Relaxed structures from a DFT study of these cases:
- W on Ga's site with added H near the interface of amorphous HfO2 on amorphous InGa3Zn2O8
- W on Ga's site near the interface of amorphous HfO2 on amorphous InGa3Zn2O8

They can include metastable forms and reference structures, such as a clean host or a free molecule. Learned potentials proposed many of the starting structures, and made any amorphous part.

A periodic cell (Ga29HHf40In10O160WZn20, charge +4), relaxed in r2SCAN:
261
Lattice="11 0 0 0 11 0 0 0 25.96" pbc="T T T"
O 6.349 8.425 0.011
Ga 0.899 4.954 0.172
O 0.652 1.446 0.453
Ga 1.858 9.417 0.55
O 4.41 10.966 0.641
O 4.573 5.778 0.734
O 0.575 8.114 0.836
Zn 4.876 1.872 0.931
O 3.48 8.487 0.908
O 10.317 5.898 0.952
In 9.751 2.451 1.066
O 7.765 9.963 1.359
O 1.879 5.611 1.652
O 7.255 5.877 1.735
Zn 7.354 0.85 1.793
Zn 7.157 7.976 1.791
In 9.842 9.822 1.89
O 1.064 10.399 1.946
Zn 5.772 4.58 2.025
O 3.24 1.986 2.081
Ga 4.59 9.778 2.094
Ga 1.46 1.327 2.176
O 6.252 2.623 2.159
Zn 2.728 3.862 2.293
Ga 0.524 6.832 2.295
In 3.516 6.813 2.431
O 9.123 7.791 2.381
O 9.409 0.88 2.493
O 8.945 3.698 2.529
Ga 8.979 5.571 2.549
O 0.858 3.143 2.562
O 5.327 8.086 2.828
O 5.856 0.047 3.017
O 1.738 7.88 3.215
O 4.2 4.764 3.28
O 3.412 10.206 3.451
Zn 4.17 1.066 3.627
Zn 7.578 2.922 3.616
O 10.671 5.781 3.58
Ga 1.588 9.701 3.712
O 1.202 0.728 4.073
Ga 0.406 4.148 4.062
O 10.325 9.636 4.097
O 8.242 5.993 4.321
In 10.103 0.804 4.527
In 9.098 7.899 4.529
Ga 6.771 10.576 4.518
O 3.678 6.88 4.694
Ga 5.544 7.771 4.686
O 7.144 8.813 4.755
O 8.04 0.896 4.989
O 10.374 2.941 5.046
O 1.88 4.622 5.146
Ga 3.708 4.997 5.079
O 3.73 2.038 5.173
O 6.744 3.499 5.198
O 1.736 9.357 5.588
Ga 7.363 5.144 5.651
O 5.911 6.269 5.707
Ga 2.816 7.951 5.919
O 5.85 0.166 6.023
In 2.024 1.157 5.951
Zn 5.151 2.796 6.162
O 4.609 8.599 6.327
O 9.822 7.762 6.493
Zn 0.023 9.276 6.495
O 10.818 0.282 6.6
Ga 7.417 1.057 6.771
Ga 10.531 3.193 6.843
O 4.111 4.408 6.859
Zn 1.768 5.019 7.126
Ga 4.733 10.262 7.134
O 1.25 2.587 7.28
O 3.069 0.008 7.407
O 10.835 4.904 7.368
O 8.156 5.15 7.361
O 2.181 7.022 7.361
Zn 5.575 7.104 7.385
O 9.127 2.23 7.606
O 6.327 2.262 7.644
Ga 9.651 6.295 7.564
O 8.216 10.666 7.787
Ga 9.841 0.519 8.182
O 7.105 7.615 8.394
O 0.448 9.509 8.509
In 7.763 3.499 8.707
Ga 4.339 4.401 8.798
Ga 2.178 10.112 8.772
O 5.661 10.345 8.752
O 4.601 6.378 8.917
Ga 7.338 9.353 8.875
Zn 1.966 2.189 8.953
O 2.452 5.024 9.14
Ga 2.863 7.041 9.096
Zn 5.504 1.367 9.346
O 3.912 2.606 9.296
O 10.218 6.798 9.324
O 3.453 8.896 9.279
O 6.116 4.447 9.731
Ga 10.494 8.593 9.767
O 2.1 0.451 10
O 9.938 0.769 10.014
O 7.256 1.831 10.086
O 8.807 9.207 10.08
In 6.337 6.569 10.189
Ga 4.707 9.74 10.517
O 8.904 4.004 10.555
O 1.115 2.754 10.662
O 1.867 7.193 10.694
Ga 1.752 4.495 10.767
Ga 9.605 5.725 10.755
O 6.293 8.76 10.775
Zn 0.548 0.338 11.093
O 4.877 0.485 11.114
Ga 8.363 0.746 11.061
O 8.169 6.717 11.266
In 3.291 1.843 11.379
O 0.458 9.273 11.35
Zn 7.106 3.374 11.494
O 0.187 5.099 11.571
O 3.304 3.98 11.677
Ga 7.946 8.592 11.759
O 5.146 6.528 11.998
In 10.268 2.988 12.065
H 4.137 8.122 12.116
O 3.659 8.984 12.061
W 1.429 7.964 12.327
O 8.206 10.378 12.301
O 8.075 1.903 12.58
Ga 4.511 4.921 12.612
O 10.798 1.036 12.711
O 5.948 3.775 12.941
O 10.901 7.251 12.916
O 2.627 0.795 13.022
O 2.33 6.34 13.026
O 1.083 3.356 13.504
Zn 6.035 7.301 13.512
O 7.748 8.052 13.545
O 9.603 4.336 13.59
Zn 9.623 10.707 13.574
Hf 0.464 5.245 13.765
Zn 3.655 10.194 13.791
O 1.997 8.633 13.986
Hf 6.84 1.151 14.124
Hf 1.254 1.483 14.337
O 4.41 5.319 14.479
Zn 8.603 6.944 14.834
O 4.85 8.053 14.825
O 5.133 2.078 14.921
Hf 3.149 6.926 14.862
O 5.471 10.634 14.928
O 8.159 10.952 15.007
Hf 5.884 4.003 15.102
O 10.991 10.798 15.092
O 10.369 2.266 15.32
O 7.646 2.61 15.273
O 7.374 5.333 15.333
O 1.693 5.587 15.395
O 10.185 5.918 15.401
O 2.643 10.771 15.459
Hf 9.18 4.029 15.643
O 2.427 2.332 15.764
Hf 4.231 0.889 16.334
Hf 9.419 0.851 16.258
Hf 6.022 9.035 16.349
O 7.742 7.822 16.378
Hf 1.147 9.626 16.415
O 2.398 7.847 16.589
O 10.7 8.1 16.756
O 10.983 4.083 16.997
O 5.477 4.175 17.033
Hf 0.595 6.263 17.024
Hf 1.818 3.186 17.436
O 4.586 9.967 17.44
O 8.458 4.525 17.512
O 5.31 7.443 17.485
O 5.845 1.304 17.612
O 10.203 10.468 17.554
Hf 6.834 5.874 17.719
O 7.357 9.936 17.831
Hf 8.973 8.608 17.874
O 9.255 1.915 17.951
O 2.183 5.092 18.023
O 2.022 10.255 18.014
O 3.456 2.038 18.068
Hf 3.534 8.282 18.419
O 0.862 1.845 18.575
Hf 5.329 3.039 18.788
O 10.685 5.876 18.833
O 8.131 7.002 18.811
Hf 9.956 3.764 18.85
O 1.581 7.729 19.055
Hf 6.518 0.235 19.33
Hf 10.168 0.587 19.317
O 6.022 5.032 19.337
Hf 2.724 0.585 19.488
O 10.055 8.556 19.604
O 3.785 6.673 19.677
O 6.971 2.288 19.779
Hf 1.748 5.823 19.941
O 3.44 9.618 20.035
O 4.705 1.062 20.054
O 8.755 4.64 20.142
O 8.435 10.943 20.147
O 0.726 4.023 20.206
O 0.81 10.918 20.317
O 4.264 3.568 20.427
O 9.848 2.251 20.499
Hf 9.428 6.564 20.469
Hf 0.838 8.886 20.626
O 6.213 9.895 20.933
O 2.39 1.799 21.14
Hf 4.757 5.474 21.121
O 0.372 6.873 21.301
Hf 7.69 3.371 21.369
O 8.105 7.778 21.386
Hf 0.573 2.487 21.562
O 2.663 5.678 21.726
O 6.638 4.995 21.942
Hf 4.427 9.148 21.86
Hf 8.128 9.727 21.865
Hf 4.268 2.147 22.034
O 5.341 7.287 22.022
O 10.286 9.555 21.992
O 2.331 8.519 22.072
O 9.114 5.672 22.405
O 4.232 0.065 22.513
O 6.288 2.233 22.497
O 4.273 4.084 22.892
O 8.757 2.892 23.006
Hf 7.257 6.737 22.958
Hf 1.697 6.855 23.096
O 0.448 1.058 23.248
O 0.536 3.615 23.159
O 7.252 8.779 23.526
O 8.701 10.867 23.525
Hf 10.701 10.267 23.798
Hf 9.664 4.499 23.95
O 3.219 1.824 24.044
O 0.409 8.313 23.987
O 4.299 8.999 24.009
Hf 7.169 2.234 24.426
O 3.154 6.421 24.404
O 0.358 5.887 24.505
O 5.849 6.02 24.474
Hf 3.967 10.943 24.554
O 6.108 0.375 24.655
Hf 1.314 2.254 24.703
O 8.579 6.544 24.689
Hf 4.195 4.536 24.791
O 1.944 10.426 24.985
O 8.081 3.95 25.147
Hf 7.532 10.03 25.194
O 5.481 3.056 25.395
Hf 10.245 7.449 25.4
Hf 4.684 7.531 25.352
O 10.726 3.568 25.549
O 2.385 3.894 25.548
O 9.639 9.475 25.511
Zn 7.252 5.544 25.825
O 8.227 1.277 25.92

A periodic cell (Ga29HHf40In10O160WZn20, charge +2, net moment 2 μB), relaxed in r2SCAN:
261
Lattice="11 0 0 0 11 0 0 0 25.96" pbc="T T T"
Ga 0.89 4.914 0.188
O 0.64 1.418 0.451
Ga 1.848 9.378 0.553
O 4.381 10.957 0.645
O 4.556 5.745 0.743
O 0.612 8.037 0.792
Zn 4.849 1.861 0.949
O 3.483 8.466 0.911
O 10.291 5.856 0.962
In 9.72 2.453 1.063
O 7.718 9.963 1.344
O 1.857 5.587 1.669
O 7.235 5.864 1.721
Zn 7.319 0.851 1.767
Zn 7.138 7.963 1.79
In 9.805 9.839 1.868
O 1.033 10.368 1.931
Zn 5.749 4.575 2.044
O 3.213 1.978 2.094
Ga 4.559 9.775 2.105
Ga 1.432 1.315 2.171
O 6.233 2.622 2.156
Zn 2.709 3.849 2.332
Ga 0.49 6.819 2.291
O 9.117 7.806 2.347
In 3.483 6.813 2.438
O 9.378 0.885 2.476
O 0.819 3.142 2.548
O 8.904 3.682 2.545
Ga 8.942 5.553 2.554
O 5.307 8.086 2.831
O 5.806 0.056 3.01
O 1.691 7.88 3.21
O 4.171 4.787 3.297
O 3.366 10.194 3.457
O 10.619 5.787 3.583
Zn 4.114 1.051 3.664
Zn 7.543 2.877 3.652
Ga 1.527 9.702 3.72
Ga 0.363 4.154 4.046
O 1.171 0.744 4.054
O 10.29 9.667 4.065
O 8.175 6.044 4.292
In 10.065 0.827 4.515
In 9.07 7.934 4.505
Ga 6.733 10.613 4.514
O 3.624 6.918 4.702
Ga 5.503 7.814 4.699
O 7.114 8.853 4.754
O 7.978 0.988 4.932
O 10.333 2.969 5.048
O 1.822 4.654 5.127
Ga 3.644 5.043 5.085
O 3.666 2.095 5.165
O 6.664 3.561 5.185
Ga 7.307 5.199 5.634
O 1.664 9.369 5.596
O 5.854 6.319 5.734
Ga 2.761 7.982 5.937
O 5.805 0.22 6.005
In 1.944 1.246 5.959
Zn 5.059 2.888 6.172
O 4.552 8.656 6.315
O 9.769 7.83 6.473
O 10.793 0.341 6.577
Zn 10.976 9.324 6.554
Ga 7.372 1.157 6.737
Ga 10.45 3.282 6.846
O 3.968 4.487 6.899
Zn 1.717 5.068 7.134
Ga 4.67 10.325 7.117
O 1.178 2.688 7.293
O 8.114 5.217 7.33
O 3.002 0.073 7.395
O 10.781 4.991 7.375
O 2.093 7.074 7.378
Zn 5.485 7.162 7.409
O 6.247 2.329 7.619
O 9.046 2.289 7.576
Ga 9.589 6.387 7.575
O 8.185 10.735 7.707
Ga 9.806 0.573 8.167
O 7.035 7.687 8.389
O 0.312 9.663 8.6
In 7.678 3.595 8.68
O 5.623 10.395 8.725
Ga 4.234 4.515 8.85
Ga 7.298 9.435 8.78
Ga 2.091 10.209 8.771
O 4.484 6.498 8.944
Zn 1.848 2.305 8.99
Ga 2.713 7.144 9.144
O 3.379 8.987 9.248
Zn 5.407 1.437 9.293
O 3.809 2.699 9.292
O 2.36 5.182 9.297
O 10.089 6.953 9.317
O 6.024 4.551 9.698
Ga 10.398 8.719 9.915
O 2.025 0.543 10.013
O 9.84 0.887 9.998
O 7.13 1.953 10.062
O 8.652 9.379 10.101
In 6.241 6.65 10.205
O 8.848 4.12 10.502
Ga 4.623 9.778 10.492
O 1.537 7.642 10.609
O 0.985 2.853 10.683
Ga 9.53 5.839 10.727
O 6.138 8.769 10.834
Ga 1.679 4.546 10.907
O 4.809 0.52 11.045
Ga 8.242 0.84 10.99
Zn 0.456 0.414 11.067
O 8.085 6.822 11.248
In 3.276 1.881 11.366
Zn 7.081 3.474 11.463
O 0.118 5.304 11.587
O 10.962 9.473 11.633
O 3.29 4.001 11.712
Ga 7.81 8.71 11.741
O 5.042 6.627 12.033
In 10.145 3.071 12.065
H 4.025 8.144 12.129
O 3.527 8.999 12.065
O 7.884 10.565 12.316
W 1.316 8.064 12.405
O 8.173 2.048 12.484
Ga 4.477 4.993 12.634
O 10.794 1.107 12.732
O 6.016 3.999 12.9
O 2.599 0.847 13.031
O 2.311 6.453 12.988
O 10.809 7.402 13.171
Zn 9.752 10.512 13.174
O 1.076 3.547 13.384
Zn 6.023 7.422 13.483
O 7.764 8.124 13.525
O 9.574 4.435 13.614
Zn 3.328 10.153 13.695
Hf 0.392 5.419 13.781
Hf 7.114 0.999 14.097
Hf 1.245 1.751 14.227
O 1.985 8.619 14.235
O 4.416 5.269 14.513
O 5.283 1.989 14.675
Zn 8.614 6.905 14.753
O 8.663 10.917 14.814
Hf 3.235 6.924 14.874
O 4.94 8.063 14.908
Hf 5.974 3.94 15.022
O 7.738 2.582 15.184
O 10.476 2.353 15.266
O 5.997 10.667 15.287
O 0.487 10.994 15.254
O 7.416 5.298 15.415
O 1.718 5.604 15.36
O 10.189 5.899 15.504
O 3.236 10.493 15.584
O 2.56 2.28 15.677
Hf 9.235 4.001 15.678
Hf 9.79 0.75 16.192
Hf 4.489 0.932 16.211
O 7.876 7.797 16.334
Hf 1.441 9.525 16.313
Hf 6.181 8.956 16.482
O 2.623 7.692 16.686
O 10.935 8.066 16.723
O 0.087 4.027 17.025
O 5.539 4.022 16.977
Hf 0.726 6.201 17.055
Hf 1.935 3.098 17.39
O 5.425 7.277 17.52
O 5.969 1.266 17.601
O 8.522 4.381 17.553
O 10.351 10.355 17.568
Hf 6.9 5.761 17.71
Hf 9.163 8.511 17.816
O 7.598 9.858 17.822
O 9.424 1.813 17.892
O 4.989 9.815 17.944
O 3.57 1.964 17.997
O 2.282 4.986 18.046
O 2.252 10.115 17.97
O 1.017 1.744 18.527
Hf 3.676 8.176 18.485
Hf 5.395 2.946 18.777
Hf 10.041 3.672 18.847
O 10.764 5.796 18.847
O 8.242 6.904 18.751
O 1.666 7.619 19.071
Hf 6.476 0.041 19.245
Hf 10.149 0.458 19.305
O 6.097 4.906 19.33
Hf 2.755 0.516 19.418
O 10.145 8.471 19.599
O 3.862 6.573 19.721
O 7.001 2.168 19.784
O 4.713 0.972 20.04
Hf 1.801 5.72 19.957
O 3.333 9.511 20.146
O 8.423 10.847 20.14
O 0.779 3.931 20.225
O 8.847 4.551 20.173
O 0.843 10.836 20.243
O 4.295 3.49 20.418
O 9.909 2.145 20.468
Hf 9.484 6.506 20.453
Hf 0.966 8.821 20.607
O 6.204 9.787 20.94
O 2.412 1.704 21.134
Hf 4.794 5.376 21.153
Hf 7.703 3.285 21.324
O 0.426 6.802 21.297
O 8.123 7.712 21.354
Hf 0.604 2.39 21.558
O 2.694 5.606 21.753
Hf 8.146 9.658 21.837
O 6.683 4.925 21.942
Hf 4.436 9.081 21.895
Hf 4.285 2.061 22.005
O 5.355 7.209 22.045
O 10.319 9.523 21.96
O 2.336 8.45 22.166
O 9.16 5.661 22.415
O 4.256 0.006 22.53
O 6.298 2.167 22.493
O 4.297 4.007 22.891
Hf 7.279 6.686 22.946
O 8.769 2.839 22.978
Hf 1.681 6.778 23.104
O 0.461 0.997 23.249
O 0.543 3.551 23.152
O 7.264 8.718 23.512
O 8.708 10.799 23.511
Hf 10.703 10.204 23.776
Hf 9.675 4.442 23.923
O 3.211 1.771 24.046
O 0.363 8.242 23.972
O 4.312 8.954 24.036
Hf 7.161 2.195 24.41
O 3.158 6.368 24.41
O 0.35 5.832 24.522
O 5.847 5.959 24.476
Hf 3.958 10.899 24.564
O 6.107 0.329 24.661
Hf 1.31 2.215 24.702
O 8.565 6.495 24.69
Hf 4.193 4.487 24.782
O 1.936 10.368 24.976
O 8.085 3.904 25.125
Hf 7.528 9.984 25.175
O 5.479 3.013 25.392
Hf 10.224 7.403 25.408
Hf 4.689 7.471 25.363
O 10.72 3.534 25.547
O 2.379 3.855 25.547
O 9.634 9.435 25.525
Zn 7.252 5.488 25.821
O 8.229 1.251 25.899
O 6.362 8.369 25.954

A periodic cell (Ga29HHf40In10O160WZn20, charge +4), relaxed in HSE06:
261
Lattice="11 0 0 0 11 0 0 0 25.96" pbc="T T T"
O 6.386 8.422 0.043
Ga 0.936 4.989 0.157
O 0.676 1.473 0.456
Ga 1.89 9.427 0.578
O 4.45 10.99 0.649
O 4.595 5.809 0.73
O 0.664 8.079 0.808
O 10.345 5.928 0.94
O 3.522 8.514 0.913
Zn 4.892 1.904 0.953
In 9.776 2.477 1.063
O 7.776 9.997 1.386
O 1.907 5.626 1.647
O 7.289 5.895 1.736
Zn 7.367 0.886 1.805
Zn 7.178 7.988 1.824
In 9.836 9.857 1.931
Zn 5.79 4.612 2.036
O 1.055 10.407 1.96
O 3.244 1.994 2.091
Ga 4.615 9.809 2.106
Ga 1.46 1.346 2.192
O 6.285 2.66 2.155
Zn 2.734 3.874 2.285
Ga 0.56 6.848 2.291
In 3.536 6.837 2.43
O 9.15 7.823 2.405
O 9.441 0.918 2.505
O 8.986 3.733 2.513
O 0.879 3.156 2.591
Ga 9.012 5.603 2.561
O 5.333 8.116 2.843
O 5.849 0.089 3.042
O 1.766 7.906 3.21
O 4.191 4.788 3.278
O 3.413 10.211 3.447
Zn 7.628 2.953 3.611
O 10.708 5.798 3.564
Zn 4.117 1.067 3.658
Ga 1.593 9.735 3.725
O 1.224 0.761 4.101
Ga 0.401 4.165 4.073
O 10.296 9.677 4.114
O 8.297 6.018 4.336
In 10.123 0.84 4.537
Ga 6.777 10.643 4.539
In 9.081 7.944 4.552
O 3.697 6.889 4.702
Ga 5.545 7.842 4.699
O 7.148 8.881 4.745
O 8.049 0.965 4.974
O 10.357 2.982 5.061
Ga 3.679 5.009 5.07
O 3.726 2.008 5.234
O 6.76 3.556 5.162
O 1.865 4.624 5.187
Ga 7.367 5.188 5.649
O 1.687 9.351 5.578
O 6.001 6.397 5.721
Ga 2.8 7.979 5.874
In 1.976 1.273 6.026
O 5.89 0.196 6.072
Zn 5.194 2.814 6.131
O 4.573 8.657 6.315
O 9.746 7.837 6.541
Zn 10.988 9.333 6.511
O 10.827 0.346 6.59
Ga 7.491 1.15 6.766
O 4.233 4.453 6.773
Ga 10.464 3.276 6.858
Zn 1.69 5.113 7.141
Ga 4.685 10.325 7.101
O 10.768 5.001 7.349
O 2.113 7.095 7.32
O 3.009 0.014 7.419
O 1.125 2.612 7.36
O 8.114 5.182 7.369
Zn 5.58 7.127 7.402
O 6.357 2.292 7.638
Ga 9.561 6.355 7.613
O 9.106 2.273 7.65
O 8.286 10.716 7.711
Ga 9.908 0.559 8.232
O 7.006 7.698 8.54
O 0.235 9.72 8.603
Ga 4.311 4.346 8.702
Ga 7.404 9.433 8.724
O 5.656 10.271 8.745
In 7.727 3.557 8.764
Ga 2.007 10.368 8.825
O 4.487 6.503 8.863
O 2.483 4.755 9.009
Ga 2.819 7.224 9.006
O 3.887 2.529 9.242
Zn 1.708 2.758 9.154
Zn 5.495 1.422 9.323
O 9.868 6.937 9.388
O 3.183 9.071 9.433
O 6.015 4.503 9.553
Ga 10.221 8.698 9.823
O 1.8 0.767 10.001
O 9.896 0.859 10.084
O 7.212 1.826 10.12
In 6.136 6.54 10.248
O 8.569 9.527 10.191
O 1.738 6.834 10.421
Ga 4.694 9.725 10.355
O 0.609 3.595 10.652
O 8.726 4.221 10.652
Ga 1.91 4.925 10.859
Ga 8.255 0.562 11.034
Ga 9.318 5.962 10.953
O 4.761 0.373 11.079
Zn 0.436 0.117 11.177
O 5.736 8.534 11.231
In 3.279 1.76 11.274
O 0.362 9.015 11.29
O 7.83 6.911 11.425
Zn 7.167 3.285 11.604
O 3.204 3.771 11.663
O 4.853 6.056 11.835
In 10.145 2.855 12.052
O 10.636 6.422 12.156
W 1.511 7.772 12.229
Ga 7.477 8.592 12.257
O 3.023 8.751 12.345
O 7.494 10.476 12.401
O 8.232 1.83 12.514
O 2.032 5.965 12.621
Ga 4.435 4.564 12.716
O 10.694 0.799 12.764
O 2.518 0.821 12.947
Zn 4.872 7.584 12.914
H 9.838 7.863 12.918
O 5.878 3.411 12.984
O 9.18 8.442 13.344
O 0.902 3.313 13.445
O 9.534 4.259 13.543
Zn 3.572 10.315 13.641
Hf 0.366 5.245 13.748
Zn 9.774 10.263 13.674
O 6.683 7.901 13.84
O 0.914 7.997 13.849
Hf 6.935 0.832 14.008
Hf 1.128 1.481 14.294
O 4.311 4.822 14.575
O 5.414 10.311 14.642
Zn 8.29 6.921 14.747
O 4.177 7.637 14.737
O 8.248 10.784 15.017
O 5.234 1.702 15.075
Hf 5.948 3.642 15.127
O 7.682 2.461 15.178
O 0.075 10.727 15.151
O 10.306 2.15 15.34
O 1.671 5.582 15.296
O 10.079 5.873 15.35
O 7.33 5.171 15.399
O 2.709 10.512 15.367
Hf 9.159 3.899 15.575
Hf 5.804 8.491 15.67
O 2.261 2.214 15.755
Hf 3.547 6.155 15.901
Hf 9.495 0.657 16.332
Hf 4.339 0.465 16.443
O 7.636 7.861 16.417
Hf 1.229 9.578 16.467
O 10.674 8.08 16.749
O 2.331 7.734 16.752
Hf 0.497 6.219 16.872
O 0.041 4.036 16.974
O 5.445 4.008 17.024
O 5.143 6.898 17.037
O 4.876 9.555 17.176
Hf 1.878 3.11 17.417
O 8.514 4.39 17.495
O 10.626 10.464 17.585
Hf 6.928 5.704 17.656
O 5.853 1.034 17.756
O 2.336 5.153 17.793
Hf 9.027 8.581 17.873
O 2.471 10.317 17.883
O 9.392 1.846 17.972
O 3.536 1.966 18.01
O 8.137 10.374 18.113
Hf 3.564 8.363 18.444
O 0.991 1.831 18.634
Hf 5.33 2.945 18.816
Hf 10.059 3.689 18.818
O 10.795 5.914 18.789
O 8.158 6.949 18.76
O 1.664 7.899 19.198
Hf 10.111 0.481 19.346
O 6.053 4.963 19.284
Hf 6.699 0.289 19.495
Hf 2.775 0.618 19.5
O 3.854 6.682 19.56
O 10.023 8.591 19.645
O 7.039 2.324 19.797
Hf 1.801 5.898 19.837
O 3.669 9.678 20.014
O 4.772 1.137 20.125
O 0.862 4.051 20.116
O 8.846 4.605 20.082
O 0.881 10.837 20.213
O 4.247 3.587 20.396
Hf 9.451 6.533 20.438
O 8.502 0.142 20.534
O 9.99 2.25 20.465
Hf 0.793 8.891 20.744
O 6.313 9.887 20.982
Hf 4.782 5.479 21.062
O 2.434 1.772 21.19
O 0.38 6.84 21.297
Hf 7.757 3.431 21.392
O 8.193 7.762 21.428
Hf 0.657 2.552 21.531
O 2.703 5.751 21.632
O 6.636 5.016 21.898
Hf 4.502 9.175 21.874
Hf 4.315 2.163 22.044
O 5.376 7.295 21.985
Hf 8.203 9.717 21.977
O 2.383 8.545 22.062
O 10.329 9.594 22.08
O 9.079 5.569 22.349
O 4.302 0.086 22.541
O 6.332 2.287 22.507
O 4.279 4.116 22.866
Hf 7.275 6.727 22.944
O 8.792 2.889 23.024
O 0.573 3.648 23.148
Hf 1.749 6.864 23.076
O 0.489 1.087 23.26
O 7.282 8.759 23.578
O 8.764 10.847 23.637
Hf 10.779 10.305 23.886
Hf 9.696 4.51 23.953
O 0.465 8.331 23.989
O 4.338 9.017 24.026
O 3.252 1.834 24.066
Hf 7.2 2.249 24.437
O 3.205 6.438 24.375
O 0.403 5.905 24.484
O 5.889 6.034 24.476
O 8.654 6.523 24.637
Hf 4.005 10.958 24.571
O 6.154 0.383 24.671
Hf 1.346 2.289 24.703
Hf 4.234 4.556 24.769
O 1.965 10.437 25.011
O 8.112 3.964 25.144
Hf 7.566 10.04 25.238
O 5.504 3.076 25.387
Hf 4.724 7.546 25.366
Hf 10.297 7.461 25.399
O 2.421 3.928 25.534
O 10.765 3.595 25.553
O 9.697 9.471 25.584
Zn 7.315 5.574 25.822
O 8.252 1.314 25.95
